Relaxed point defects in CsTmCdSe3 (Cmcm)

Each is one defect in a periodic cell, named by the atoms that it adds and removes. Nearby atoms may have rearranged, and its site needn't be the most stable one. Unless it was free, the lattice is the bulk crystal's, which may come from another functional.

Tm in place of one Se atom (Cd8Cs8Se23Tm9, charge +2, atomic moments summing to 0.6 μB), loosely relaxed in r2SCAN+rVV10:
48
Lattice="6.2946 7.9219 0 4.1964 0 10.967 10.491 -7.9219 0" pbc="T T T"
Tm 10.576 -7.819 0.1
Se 10.438 1.913 0.303
Se 8.425 -5.999 0.37
Se 2.168 1.931 0.509
Se 6.264 1.767 0.622
Cs 6.356 -3.851 2.246
Cs 8.243 4.026 2.379
Cd 10.407 0.631 2.541
Cs 10.507 -3.816 2.658
Cs 14.686 -3.757 2.74
Se 8.215 -0.877 2.68
Se 12.59 -0.862 2.683
Cd 2.714 0.461 2.716
Cd 14.745 0.723 2.664
Se 16.971 -0.811 2.75
Cd 5.597 0.319 2.772
Se 12.561 -5.926 4.904
Se 10.523 1.895 4.868
Se 6.326 1.961 4.868
Se 14.638 1.993 4.933
Tm 8.374 0.097 5.297
Tm 12.677 -0.032 5.424
Tm 16.724 0.208 5.393
Tm 10.477 4.509 5.406
Tm 4.177 0.459 5.628
Se 6.233 -1.766 5.827
Se 10.442 -1.796 5.776
Se 14.759 -1.827 5.879
Se 8.452 6.182 5.852
Se 8.368 1.035 8.048
Cs 12.578 -3.985 8.141
Cd 10.47 -0.633 8.072
Se 12.566 0.986 8.133
Cs 14.725 3.871 8.107
Cd 6.27 -0.61 8.209
Cd 14.684 -0.641 8.195
Se 16.832 0.945 8.158
Cs 16.801 -3.966 8.287
Cd 18.953 -0.639 8.28
Se 4.218 1.061 8.293
Cs 10.543 3.825 8.991
Se 10.401 -1.832 10.363
Se 14.673 -1.862 10.477
Se 6.393 -1.792 10.496
Se 18.921 -1.82 10.561
Tm 8.398 0.177 10.71
Tm 12.528 -0.018 10.888
Tm 16.783 0.04 10.909

Tm in place of one Se atom (Cd8Cs8Se23Tm9, charge +4, atomic moments summing to 0.4 μB), loosely relaxed in r2SCAN+rVV10:
48
Lattice="6.2946 7.9219 0 4.1964 0 10.967 10.491 -7.9219 0" pbc="T T T"
Tm 12.676 -0.016 0.003
Tm 16.675 0.119 0.138
Se 8.367 -5.956 0.53
Se 2.092 1.934 0.526
Se 10.498 2.104 0.489
Tm 10.539 4.783 0.548
Se 6.304 1.98 0.552
Cs 10.527 -3.831 2.746
Se 8.307 -0.865 2.667
Se 12.56 -0.874 2.73
Cd 6.001 0.538 2.731
Cs 14.63 -3.785 2.832
Se 16.901 -0.942 2.757
Cd 2.278 0.618 2.766
Cd 14.74 0.644 2.776
Cd 10.472 0.719 2.802
Cs 6.559 -3.966 3.237
Cs 8.153 3.962 3.262
Se 12.642 -6.071 5.02
Se 6.182 1.807 4.991
Se 14.748 1.826 5.057
Se 10.476 1.887 5.088
Tm 8.355 -0.026 5.378
Tm 12.623 -0.045 5.481
Tm 16.818 -0.036 5.536
Tm 4.151 0.089 5.789
Se 10.455 -1.903 5.892
Se 6.226 -1.873 5.964
Se 14.699 -1.908 5.964
Se 8.455 6.044 6.006
Cs 14.694 3.787 7.796
Cd 10.451 -0.613 8.097
Se 8.371 1.047 8.12
Cs 12.626 -4.037 8.208
Cd 14.696 -0.67 8.236
Cd 6.337 -0.639 8.217
Cs 16.741 -3.972 8.283
Cd 18.873 -0.699 8.315
Se 12.557 0.948 8.259
Se 16.809 0.96 8.269
Cs 10.505 3.913 8.267
Se 4.225 0.951 8.388
Se 10.43 -1.79 10.526
Se 18.933 -1.872 10.611
Se 14.647 -1.741 10.597
Se 12.69 6.1 10.611
Tm 8.406 0.437 10.746
Tm 12.626 0.14 10.956

Tm in place of one Se atom (Cd8Cs8Se23Tm9, charge -2, atomic moments summing to 0.8 μB), loosely relaxed in r2SCAN+rVV10:
48
Lattice="6.2946 7.9219 0 4.1964 0 10.967 10.491 -7.9219 0" pbc="T T T"
Tm 0.253 -0.108 0.071
Se 6.272 1.813 0.33
Se 10.571 1.828 0.336
Se 8.483 -6.112 0.381
Se 2.134 1.891 0.477
Se 9.178 5.989 1.097
Cs 6.363 -3.815 2.279
Cs 14.74 -3.834 2.647
Cs 8.128 3.349 2.614
Cs 10.463 -3.834 2.656
Se 12.645 -0.978 2.696
Se 8.389 -0.814 2.656
Cd 5.697 0.222 2.656
Cd 10.572 0.642 2.664
Cd 14.713 0.706 2.708
Se 16.816 -0.841 2.781
Cd 2.607 0.659 2.852
Tm 3.925 -1.862 3.797
Se 10.497 1.97 4.912
Se 14.585 2.005 4.96
Se 6.282 2.063 4.961
Se 12.316 -5.64 5.142
Tm 12.579 0.047 5.423
Tm 8.229 0.079 5.384
Tm 16.785 0.192 5.376
Tm 4.08 0.651 5.593
Se 10.407 -1.788 5.798
Se 6.026 -1.727 5.768
Se 14.689 -1.801 5.865
Se 8.353 6.14 5.881
Cd 10.46 -0.564 8.08
Se 8.259 0.876 8.084
Cs 10.419 3.766 8.15
Cs 14.704 3.912 8.12
Cs 12.582 -3.974 8.215
Cd 14.703 -0.687 8.19
Cd 19.029 -0.567 8.219
Se 16.808 0.924 8.219
Se 12.622 0.983 8.151
Cs 6.348 3.894 8.192
Se 4.227 1.115 8.337
Cd 6.128 -1.049 8.557
Se 10.561 -1.896 10.296
Se 19.013 -1.931 10.441
Se 14.722 -1.921 10.468
Tm 8.402 0.009 10.827
Tm 16.868 -0.054 10.91
Tm 12.566 -0.006 10.926

Tm in place of one Cs atom (Cd8Cs7Se24Tm9, charge +2), loosely relaxed in r2SCAN+rVV10:
48
Lattice="6.2946 7.9219 0 4.1964 0 10.967 10.491 -7.9219 0" pbc="T T T"
Tm 8.403 0.072 0.004
Se 6.282 1.978 0.442
Se 10.532 1.953 0.416
Se 8.515 -5.987 0.678
Se 1.917 2.036 0.662
Tm 10.451 -5.663 2.734
Cs 6.418 -3.836 2.722
Cs 14.693 -3.776 2.743
Se 12.289 -1.143 2.72
Se 8.432 -0.882 2.735
Se 16.812 -0.658 2.736
Cd 14.302 0.349 2.75
Cd 2.489 0.525 2.719
Cd 6.399 0.804 2.739
Cd 10.461 0.81 2.73
Cs 8.396 4.142 2.74
Se 4.434 -1.02 2.751
Se 12.417 -5.907 4.808
Se 14.822 1.961 4.792
Se 6.274 1.968 5.047
Se 10.528 1.97 5.033
Tm 4.316 -0.004 5.497
Tm 12.459 -0.02 5.509
Tm 8.406 0.075 5.459
Tm 16.785 -0.043 5.603
Se 10.439 -1.862 5.932
Se 14.654 -1.826 5.883
Se 8.426 6.103 5.897
Se 6.324 -1.848 5.956
Cs 12.568 -4.02 8.211
Cd 14.643 -0.671 8.212
Cd 18.883 -0.669 8.222
Cd 6.336 -0.633 8.236
Cd 10.486 -0.638 8.207
Se 4.187 0.991 8.21
Se 12.59 1.002 8.173
Se 16.78 0.969 8.24
Cs 6.292 3.912 8.222
Cs 10.519 3.912 8.22
Cs 14.691 3.906 8.205
Se 8.396 1.027 8.259
Se 14.631 -1.888 10.488
Se 10.52 -1.841 10.498
Se 18.865 -1.84 10.535
Se 12.633 6.116 10.554
Tm 10.495 7.878 10.845
Tm 8.519 0.02 10.917
Tm 16.65 -0.061 10.957

Tm in place of one Cs atom (Cd8Cs7Se24Tm9, charge +1, atomic moments summing to 0.7 μB), relaxed in r2SCAN+rVV10:
48
Lattice="6.2946 7.9219 0 4.1964 0 10.967 10.491 -7.9219 0" pbc="T T T"
Tm 8.399 0.056 0.004
Se 10.509 1.945 0.417
Se 6.298 1.964 0.442
Se 8.398 -6.002 0.632
Se 2.055 1.999 0.625
Tm 10.462 -5.717 2.561
Cs 6.41 -3.834 2.739
Cs 14.706 -3.78 2.727
Se 12.303 -1.15 2.726
Se 8.429 -0.892 2.74
Se 16.811 -0.724 2.747
Cd 14.32 0.341 2.746
Cd 6.39 0.79 2.739
Cd 10.466 0.797 2.727
Cs 8.394 4.139 2.705
Se 4.424 -1.032 2.756
Cd 2.465 0.499 2.752
Se 12.45 -5.912 4.821
Se 14.814 1.946 4.778
Se 6.289 1.978 5.037
Se 10.525 1.966 5.029
Tm 4.284 0.045 5.519
Tm 12.484 -0.008 5.502
Tm 8.402 0.067 5.468
Tm 16.792 -0.023 5.56
Se 10.453 -1.854 5.94
Se 14.66 -1.829 5.889
Se 8.428 6.109 5.908
Se 6.304 -1.825 5.963
Cs 12.562 -4.02 8.227
Cd 14.647 -0.666 8.215
Cd 18.903 -0.653 8.239
Cd 10.481 -0.631 8.216
Se 4.184 1.022 8.215
Se 8.394 1.03 8.247
Se 12.593 1.003 8.178
Se 16.777 0.968 8.224
Cs 14.694 3.91 8.205
Cd 6.306 -0.615 8.255
Cs 6.297 3.919 8.255
Cs 10.512 3.932 8.264
Se 14.642 -1.888 10.491
Se 18.853 -1.85 10.527
Se 10.506 -1.837 10.503
Se 12.636 6.106 10.543
Tm 8.464 0.037 10.93
Tm 14.687 -7.888 10.963
Tm 16.695 -0.042 10.951

Cd in place of one Se atom (Cd9Cs8Se23Tm8, charge +2), relaxed in r2SCAN+rVV10:
48
Lattice="6.2946 7.9219 0 4.1964 0 10.967 10.491 -7.9219 0" pbc="T T T"
Tm 4.197 -0.101 0.02
Tm 8.395 -0.046 0.045
Tm 6.294 7.833 0.009
Se 2.123 1.797 0.396
Se 8.371 -6.098 0.461
Se 6.294 1.808 0.456
Se 10.472 1.865 0.458
Cs 10.533 -3.972 2.36
Cs 14.652 -3.86 2.679
Cs 6.283 -3.849 2.661
Se 4.179 -1.005 2.75
Cd 6.25 0.638 2.746
Cd 2.111 0.684 2.732
Cs 8.347 4.034 2.719
Se 16.796 -0.961 2.775
Cd 14.724 0.67 2.761
Cd 10.487 0.76 2.768
Se 8.439 -0.958 2.896
Se 12.545 -0.919 2.978
Se 12.604 -6.027 5.033
Se 6.136 1.981 4.992
Se 14.906 2.108 4.975
Se 10.481 1.801 5.145
Cd 10.665 -1.854 5.404
Tm 4.128 -0.056 5.505
Tm 16.865 -0.01 5.496
Tm 8.106 0.258 5.502
Tm 12.91 0.416 5.533
Se 6.344 -1.881 5.909
Se 14.593 -1.782 5.913
Se 8.361 5.977 5.953
Cd 10.516 -0.713 8.073
Se 4.19 0.857 8.238
Se 8.392 0.851 8.217
Cs 6.283 3.816 8.243
Cs 12.67 -4.147 8.328
Cd 6.268 -0.791 8.257
Cd 18.865 -0.756 8.264
Cd 14.709 -0.711 8.254
Se 12.582 0.933 8.264
Se 16.797 0.926 8.258
Cs 10.45 3.83 8.287
Cs 14.674 3.835 8.338
Se 10.536 -1.946 10.377
Se 14.694 -1.908 10.534
Se 12.582 5.942 10.543
Se 18.835 -1.934 10.568
Tm 16.773 -0.014 10.957

Cd in place of one Se atom (Cd9Cs8Se23Tm8, charge -2), relaxed in r2SCAN+rVV10:
48
Lattice="6.2946 7.9219 0 4.1964 0 10.967 10.491 -7.9219 0" pbc="T T T"
Tm 8.359 0.04 0.07
Tm 4.177 0.094 0.195
Se 8.374 -6.03 0.435
Se 6.358 1.948 0.406
Se 1.985 2.003 0.43
Se 10.527 1.905 0.451
Cs 10.495 -3.859 2.749
Cs 14.686 -3.877 2.733
Cd 4.159 -1.623 2.723
Se 12.593 -0.957 2.741
Se 16.807 -0.895 2.715
Cd 2.429 0.606 2.727
Cd 14.708 0.657 2.732
Cs 8.154 3.863 2.732
Cs 6.537 -3.98 2.771
Se 8.404 -0.85 2.763
Cd 5.94 0.564 2.752
Cd 10.515 0.707 2.751
Se 12.485 -5.935 5.037
Se 10.543 1.914 5.046
Se 14.689 1.872 5.043
Se 6.371 1.967 5.085
Tm 4.193 0.113 5.288
Tm 16.835 0.02 5.41
Tm 12.588 -0.014 5.504
Tm 8.361 0.069 5.485
Se 14.696 -1.902 5.927
Se 6.279 -1.845 5.898
Se 8.419 6.055 5.874
Se 10.472 -1.875 5.959
Cs 12.586 -4.059 8.215
Cd 6.287 -0.661 8.208
Cd 14.691 -0.701 8.222
Cd 18.9 -0.692 8.182
Se 12.599 0.937 8.225
Se 16.78 0.936 8.223
Se 4.18 0.957 8.16
Cs 6.319 3.857 8.229
Cs 10.51 3.885 8.199
Cd 10.473 -0.68 8.277
Se 8.398 0.956 8.289
Cs 14.677 3.894 8.264
Se 14.671 -1.895 10.519
Se 18.894 -1.883 10.495
Se 12.596 6.076 10.52
Se 10.469 -1.866 10.575
Tm 16.786 -0.014 10.944
Tm 4.238 0.056 10.964

Cd in place of one Se atom (Cd9Cs8Se23Tm8, charge -4), relaxed in r2SCAN+rVV10:
48
Lattice="6.2946 7.9219 0 4.1964 0 10.967 10.491 -7.9219 0" pbc="T T T"
Tm 8.346 0.031 0.044
Tm 4.182 0.021 0.209
Se 8.371 -6.027 0.443
Se 6.377 1.947 0.389
Se 10.529 1.896 0.447
Se 1.977 1.993 0.431
Cs 10.495 -3.88 2.748
Cs 14.697 -3.921 2.746
Cd 4.159 -1.586 2.725
Se 12.594 -0.965 2.745
Se 8.428 -0.868 2.736
Se 16.778 -0.905 2.744
Cd 5.936 0.536 2.736
Cd 2.435 0.574 2.733
Cd 14.704 0.665 2.738
Cs 8.191 3.909 2.724
Cs 6.484 -3.92 2.762
Cd 10.512 0.708 2.755
Se 10.544 1.914 5.045
Se 14.688 1.888 5.043
Se 12.481 -5.945 5.058
Se 6.377 1.957 5.075
Tm 4.198 0.015 5.256
Tm 16.842 0.019 5.443
Tm 12.587 -0.006 5.497
Tm 8.349 0.056 5.513
Se 6.31 -1.862 5.899
Se 10.488 -1.882 5.937
Se 14.684 -1.897 5.95
Se 8.389 6.053 5.905
Cs 12.585 -4.04 8.203
Cd 6.285 -0.666 8.205
Cd 14.693 -0.653 8.226
Cd 18.845 -0.681 8.197
Se 4.158 0.957 8.204
Se 8.431 0.96 8.242
Se 12.619 1.01 8.192
Cs 6.326 3.824 8.215
Cs 10.486 3.908 8.201
Cd 10.532 -0.672 8.265
Se 16.758 1.014 8.261
Cs 14.679 3.951 8.281
Se 14.69 -1.895 10.503
Se 18.881 -1.892 10.521
Se 12.574 6.063 10.517
Se 10.487 -1.876 10.55
Tm 4.244 0.041 10.937
Tm 16.789 -0.014 10.949

Cd in place of one Se atom (Cd9Cs8Se23Tm8, charge +1, atomic moments summing to 0.4 μB), relaxed in r2SCAN+rVV10:
48
Lattice="6.2946 7.9219 0 4.1964 0 10.967 10.491 -7.9219 0" pbc="T T T"
Tm 8.367 0.003 0.004
Tm 12.569 -0.015 0.022
Tm 6.304 7.849 0.011
Se 8.378 -6.09 0.443
Se 2.119 1.822 0.414
Se 6.287 1.877 0.484
Se 10.484 1.888 0.474
Cs 10.508 -3.973 2.295
Cs 14.641 -3.853 2.744
Cs 6.297 -3.836 2.664
Cd 2.116 0.685 2.738
Cs 8.373 4.055 2.739
Se 4.199 -0.974 2.755
Se 16.791 -0.948 2.773
Cd 6.278 0.667 2.76
Cd 10.48 0.731 2.773
Cd 14.704 0.685 2.755
Se 8.416 -0.939 2.853
Se 12.564 -0.912 2.896
Se 12.603 -6.04 5.044
Se 6.197 1.952 5.038
Se 14.826 2.038 5.003
Se 10.483 1.867 5.105
Cd 10.643 -2.345 5.484
Tm 4.154 -0.052 5.505
Tm 16.834 -0.003 5.499
Tm 8.21 0.203 5.524
Tm 12.795 0.303 5.529
Se 6.361 -1.887 5.937
Se 14.593 -1.821 5.936
Se 8.365 5.987 5.956
Cd 10.51 -0.786 7.922
Cd 14.678 -0.657 8.244
Se 4.188 0.87 8.242
Se 8.402 0.911 8.246
Cs 12.654 -4.117 8.334
Cd 6.304 -0.738 8.263
Cd 18.861 -0.745 8.267
Se 16.798 0.936 8.252
Se 12.567 0.968 8.264
Cs 6.275 3.834 8.252
Cs 14.675 3.833 8.348
Cs 10.472 3.852 8.281
Se 10.528 -1.871 10.377
Se 14.677 -1.882 10.512
Se 12.597 5.972 10.547
Se 18.848 -1.931 10.567
Tm 8.428 -0.052 10.954

Cd in place of one Se atom (Cd9Cs8Se23Tm8, charge -1, atomic moments summing to 0.5 μB), relaxed in r2SCAN+rVV10:
48
Lattice="6.2946 7.9219 0 4.1964 0 10.967 10.491 -7.9219 0" pbc="T T T"
Tm 0.062 0.038 0.046
Tm 8.344 0.022 0.045
Tm 4.163 0.128 0.003
Se 6.314 1.938 0.416
Se 2.027 2.008 0.434
Se 8.397 -6.06 0.458
Se 10.507 1.877 0.458
Cs 10.477 -3.848 2.748
Cs 14.727 -3.756 2.739
Cd 4.149 -1.692 2.69
Se 12.598 -0.955 2.742
Se 16.959 -0.865 2.738
Se 8.256 -0.843 2.743
Cd 10.454 0.632 2.739
Cd 14.769 0.606 2.746
Cd 2.594 0.755 2.738
Cs 8.174 3.795 2.728
Cs 6.515 -4.071 2.763
Cd 5.766 0.69 2.756
Se 12.528 -5.918 5.046
Se 10.517 1.881 5.02
Se 14.704 1.854 5.042
Se 6.342 1.965 5.078
Tm 8.35 0.032 5.44
Tm 16.854 0.027 5.436
Tm 12.588 -0.022 5.492
Tm 4.192 0.172 5.492
Se 10.455 -1.893 5.935
Se 14.716 -1.892 5.931
Se 6.239 -1.841 5.887
Se 8.462 6.074 5.88
Cs 12.58 -4.043 8.238
Cd 6.283 -0.689 8.208
Cd 10.463 -0.692 8.238
Cd 14.691 -0.691 8.228
Cd 18.913 -0.696 8.211
Se 12.581 0.927 8.219
Se 16.799 0.929 8.233
Se 4.197 0.979 8.223
Se 8.38 0.966 8.231
Cs 6.317 3.89 8.23
Cs 10.506 3.871 8.186
Cs 14.678 3.865 8.252
Se 14.663 -1.899 10.524
Se 18.92 -1.887 10.511
Se 12.616 6.064 10.521
Se 10.43 -1.855 10.554
Tm 16.787 -0.019 10.958

Cd in place of one Se atom (Cd9Cs8Se23Tm8, charge -3, atomic moments summing to 0.6 μB), loosely relaxed in r2SCAN+rVV10:
48
Lattice="6.2946 7.9219 0 4.1964 0 10.967 10.491 -7.9219 0" pbc="T T T"
Tm 8.345 0.038 0.06
Tm 4.184 0.03 0.202
Se 8.371 -6.027 0.441
Se 10.529 1.899 0.449
Se 1.983 1.999 0.426
Se 6.371 1.952 0.386
Cs 10.495 -3.87 2.749
Cs 14.699 -3.905 2.737
Cd 4.158 -1.571 2.729
Se 12.595 -0.962 2.743
Se 8.414 -0.86 2.748
Se 16.795 -0.896 2.73
Cd 2.445 0.604 2.732
Cd 5.931 0.561 2.739
Cd 14.707 0.661 2.735
Cs 8.184 3.907 2.729
Cs 6.486 -3.916 2.773
Cd 10.511 0.703 2.752
Se 10.544 1.912 5.042
Se 14.686 1.874 5.047
Se 12.483 -5.941 5.057
Se 6.37 1.961 5.081
Tm 4.193 0.027 5.267
Tm 16.848 0.02 5.421
Tm 12.585 -0.006 5.499
Tm 8.343 0.063 5.495
Se 6.318 -1.868 5.926
Se 10.486 -1.877 5.938
Se 14.688 -1.893 5.932
Se 8.367 6.041 5.933
Cs 12.594 -4.06 8.205
Cd 6.287 -0.657 8.21
Cd 14.693 -0.684 8.223
Cd 18.87 -0.684 8.208
Se 4.165 0.951 8.196
Se 8.414 0.959 8.246
Se 12.616 0.968 8.208
Se 16.765 0.97 8.242
Cs 6.32 3.829 8.222
Cs 10.499 3.902 8.198
Cd 10.5 -0.668 8.253
Cs 14.675 3.928 8.278
Se 10.513 -1.884 10.519
Se 14.682 -1.89 10.515
Se 18.88 -1.884 10.522
Se 12.565 6.059 10.498
Tm 16.788 -0.007 10.951
Tm 4.25 0.051 10.952

Cd in place of one Cs atom (Cd9Cs7Se24Tm8, charge +1), relaxed in r2SCAN+rVV10:
48
Lattice="6.2946 7.9219 0 4.1964 0 10.967 10.491 -7.9219 0" pbc="T T T"
Tm 8.392 -0.091 0.025
Se 6.324 1.839 0.328
Se 2.049 1.9 0.294
Se 14.561 1.748 0.447
Se 10.507 1.787 0.43
Cs 4.326 4.018 2.274
Cd 2.001 0.889 2.649
Cs 8.464 4.08 2.647
Cs 6.398 -3.868 2.694
Se 8.377 -0.982 2.739
Se 16.799 -0.902 2.707
Se 4.112 -0.802 2.708
Cd 10.496 0.592 2.716
Cd 14.611 0.59 2.738
Cd 6.31 0.697 2.652
Se 12.524 -1.16 2.799
Cd 12.331 -3.214 4.777
Se 6.283 1.971 4.931
Se 12.521 -5.835 4.985
Se 10.454 1.897 4.968
Se 14.618 1.882 5.001
Tm 16.685 0.035 5.407
Tm 4.236 0.059 5.423
Tm 8.292 0.065 5.4
Tm 12.526 0.13 5.503
Se 8.347 6.173 5.78
Se 14.581 -1.985 5.861
Se 6.229 -1.852 5.861
Se 10.368 -1.936 5.965
Cd 18.86 -0.667 8.12
Se 8.382 0.888 8.15
Cs 6.311 3.842 8.123
Cs 10.461 3.85 8.113
Cd 14.577 -0.843 8.224
Cd 6.249 -0.705 8.19
Se 16.658 0.838 8.161
Se 12.566 0.891 8.213
Se 4.167 0.97 8.156
Cd 10.481 -0.725 8.281
Cs 14.622 3.824 8.261
Cs 12.499 -4.181 8.553
Se 18.882 -1.942 10.362
Se 14.646 -2.021 10.51
Se 10.425 -1.942 10.544
Se 12.539 6.004 10.47
Tm 16.732 -0.139 10.872
Tm 8.334 -0.005 10.926
Tm 20.941 0.003 10.906

Cd in place of one Tm atom (Cd9Cs8Se24Tm7, charge -2, atomic moments summing to 0.6 μB), relaxed in r2SCAN+rVV10:
48
Lattice="6.2946 7.9219 0 4.1964 0 10.967 10.491 -7.9219 0" pbc="T T T"
Tm 12.584 0.007 0.003
Cd 6.294 7.915 0
Se 2.263 1.945 0.448
Se 6.341 1.9 0.448
Se 8.204 -5.953 0.497
Se 10.442 1.903 0.465
Cs 10.49 -3.933 2.618
Cd 2.021 0.614 2.646
Cs 14.672 -3.878 2.704
Se 4.212 -0.951 2.724
Se 8.406 -0.967 2.746
Cd 14.755 0.613 2.672
Cd 6.306 0.674 2.723
Cd 10.495 0.687 2.746
Cs 8.404 4.084 2.698
Cs 6.279 -3.869 2.753
Se 12.57 -0.966 2.767
Se 16.782 -1.063 2.926
Se 12.564 -6.031 4.945
Se 6.334 1.919 4.985
Se 10.499 1.905 5.037
Se 14.688 1.869 4.994
Tm 4.179 0.028 5.474
Tm 8.38 0.007 5.494
Tm 12.603 -0.002 5.469
Tm 16.805 -0.023 5.488
Se 10.485 -1.9 5.924
Se 6.295 -1.863 5.968
Se 14.65 -1.914 5.976
Se 8.419 6.036 6.016
Se 4.201 1.067 8.036
Cd 10.489 -0.682 8.216
Cd 14.678 -0.67 8.238
Se 8.413 0.97 8.195
Se 12.578 0.972 8.216
Se 16.772 0.956 8.237
Cs 14.705 3.874 8.207
Cs 12.579 -4.079 8.265
Cd 6.227 -0.607 8.291
Cd 18.962 -0.609 8.316
Cs 6.311 3.882 8.256
Cs 10.493 3.936 8.342
Se 10.542 -1.898 10.496
Se 14.642 -1.896 10.513
Se 18.717 -1.943 10.512
Se 12.781 5.954 10.464
Tm 8.399 -0.003 10.959
Tm 12.59 0.002 10.965

Cd in place of one Tm atom (Cd17Cs16Se48Tm15, charge -1), relaxed in r2SCAN+rVV10:
96
Lattice="8.3928 0 -10.967 -8.3928 0 -10.967 0 15.8437 0" pbc="T T T"
Cd -0.001 15.835 -21.93
Se -0.001 9.817 -21.487
Cd -2.053 0.679 -19.208
Cd 2.053 0.676 -19.207
Cs 0 4.016 -19.223
Se -2.097 6.983 -19.192
Se 2.096 6.983 -19.192
Cd 0 8.625 -19.191
Se -0.001 14.859 -19.093
Se -2.098 1.889 -16.893
Se 2.098 1.889 -16.895
Se 0.001 9.821 -16.896
Tm -2.098 7.922 -16.451
Tm 2.098 7.922 -16.451
Tm -0.001 15.827 -16.459
Se -4.197 6.024 -16.004
Se -0.001 6.023 -16.006
Se 4.195 6.024 -16.004
Se -2.112 13.935 -15.976
Se 2.111 13.935 -15.976
Se -4.208 0.937 -13.715
Se 0 0.932 -13.696
Se 4.206 0.939 -13.715
Cs -6.296 3.825 -13.688
Cs -2.101 3.825 -13.716
Cs 2.101 3.825 -13.717
Cs 6.297 3.825 -13.687
Cd -4.198 7.222 -13.709
Cd 0 7.22 -13.711
Cd 4.198 7.221 -13.71
Se -2.098 8.861 -13.709
Se 2.099 8.862 -13.709
Cs -4.209 11.815 -13.704
Cs 0 11.809 -13.7
Cs 4.211 11.817 -13.7
Cd -2.111 15.156 -13.695
Cd 2.111 15.156 -13.695
Se -4.194 6.025 -11.415
Se 0.001 6.024 -11.417
Se 4.195 6.025 -11.414
Se -6.273 13.923 -11.432
Se -2.097 13.946 -11.407
Se 2.101 13.948 -11.406
Se 6.28 13.932 -11.429
Tm -0.001 0 -10.967
Tm 4.24 0.004 -10.966
Tm -6.295 7.922 -10.967
Tm -2.099 7.922 -10.967
Tm 2.098 7.922 -10.967
Tm 6.295 7.922 -10.967
Tm -4.241 15.84 -10.968
Se -6.282 1.909 -10.506
Se -2.102 1.895 -10.528
Se 2.096 1.897 -10.528
Se 6.273 1.917 -10.503
Se -4.195 9.818 -10.52
Se -0.001 9.82 -10.518
Se 4.194 9.819 -10.52
Cd -2.111 0.687 -8.24
Cd 2.11 0.688 -8.24
Cs -4.213 4.026 -8.236
Cs -0.001 4.035 -8.235
Cs 4.209 4.029 -8.232
Se -2.099 6.982 -8.226
Se 2.098 6.982 -8.226
Cd -4.198 8.623 -8.225
Cd -0.001 8.623 -8.223
Cd 4.197 8.622 -8.225
Cs -6.297 12.018 -8.247
Cs -2.101 12.018 -8.218
Cs 2.101 12.018 -8.218
Cs 6.295 12.019 -8.245
Se -4.207 14.904 -8.219
Se -0.001 14.912 -8.238
Se 4.207 14.906 -8.219
Se -2.112 1.909 -5.959
Se 2.112 1.909 -5.959
Se -4.196 9.82 -5.931
Se 0 9.821 -5.929
Se 4.197 9.819 -5.931
Tm -4.197 0 -5.484
Tm 0 0.018 -5.475
Tm 4.195 0 -5.484
Tm -2.098 7.921 -5.483
Tm 2.098 7.921 -5.483
Se -0.001 6.023 -5.038
Se -2.099 13.955 -5.04
Se 2.097 13.955 -5.041
Se 0 0.984 -2.841
Cd 0 7.219 -2.744
Se -2.097 8.861 -2.742
Se 2.096 8.861 -2.742
Cs 0 11.827 -2.713
Cd -2.053 15.168 -2.727
Cd 2.051 15.165 -2.726
Se 0.001 6.027 -0.447

One Cd vacancy (Cd15Cs16Se48Tm16, charge -2), relaxed in r2SCAN+rVV10:
95
Lattice="8.3928 0 -10.967 -8.3928 0 -10.967 0 15.8437 0" pbc="T T T"
Se 0.001 9.813 -21.505
Cd -2.087 0.698 -19.192
Cd 2.096 0.7 -19.192
Cs 0.004 4.177 -19.192
Se -1.981 7.082 -19.191
Se 1.987 7.082 -19.192
Cs -1.995 11.785 -19.191
Cs 2.001 11.78 -19.191
Se 0.005 14.89 -19.192
Se -2.091 1.892 -16.897
Se 2.102 1.892 -16.896
Se 0.003 9.813 -16.878
Tm -1.989 7.981 -16.561
Tm 1.994 7.98 -16.562
Tm -4.188 15.833 -16.454
Tm 0.005 15.834 -16.455
Se -4.18 6.026 -16.01
Se 0.002 5.998 -15.973
Se 4.183 6.026 -16.01
Se -2.096 13.94 -16.008
Se 2.105 13.94 -16.008
Cs 0.002 11.686 -13.778
Se -4.191 0.929 -13.709
Se 0.005 0.934 -13.706
Se 4.201 0.928 -13.708
Cs -6.284 3.913 -13.709
Cs -2.104 3.914 -13.71
Cs 2.109 3.913 -13.709
Cs 6.289 3.914 -13.708
Cd -4.194 7.211 -13.708
Cd 4.199 7.212 -13.708
Cd 0.002 7.252 -13.712
Se -2.109 8.845 -13.689
Se 2.113 8.845 -13.69
Cs -4.191 11.71 -13.708
Cs 4.202 11.71 -13.709
Cd -6.293 15.127 -13.708
Cd -2.091 15.127 -13.71
Cd 2.1 15.127 -13.71
Se -4.209 6.027 -11.407
Se 0.003 6.018 -11.419
Se 4.214 6.027 -11.407
Se -6.287 13.94 -11.411
Se -2.092 13.938 -11.413
Se 2.103 13.937 -11.413
Se 6.299 13.94 -11.41
Tm -2.122 7.912 -10.979
Tm 2.126 7.912 -10.979
Tm -8.388 15.834 -10.963
Tm -4.194 15.834 -10.964
Tm 0.005 15.835 -10.965
Tm 4.205 15.833 -10.964
Tm -6.399 7.981 -10.855
Tm 6.403 7.98 -10.855
Se -6.293 1.892 -10.521
Se -2.097 1.89 -10.516
Se 2.105 1.889 -10.515
Se 6.3 1.891 -10.52
Se -4.176 9.813 -10.496
Se 0.001 9.812 -10.518
Se 4.179 9.812 -10.495
Cd -2.112 0.686 -8.225
Cd 2.122 0.684 -8.225
Cs 0.004 4.082 -8.224
Cs -4.249 4.173 -8.225
Cs 4.257 4.173 -8.225
Se -2.077 6.971 -8.224
Se 2.082 6.971 -8.225
Cd -4.237 8.523 -8.224
Cd 4.242 8.523 -8.224
Cd 0.002 8.617 -8.224
Cs -2.125 11.926 -8.225
Cs 2.131 11.927 -8.224
Se -4.209 14.884 -8.225
Se 0.004 14.897 -8.225
Se 4.218 14.881 -8.225
Se -4.175 9.813 -5.953
Se 4.18 9.813 -5.953
Se -2.095 1.89 -5.934
Se 2.107 1.889 -5.935
Se 0.003 9.812 -5.931
Tm -2.122 7.912 -5.469
Tm 2.126 7.913 -5.47
Tm -4.194 15.834 -5.486
Tm 0.005 15.835 -5.485
Se 0.002 6.018 -5.03
Se -2.093 13.938 -5.038
Se 2.102 13.937 -5.038
Se -2.108 8.845 -2.759
Se 2.113 8.845 -2.76
Se 0.005 0.934 -2.744
Cd 0.002 7.252 -2.738
Cs 0.002 11.686 -2.671
Cd -2.091 15.127 -2.741
Se 0.003 5.998 -0.477
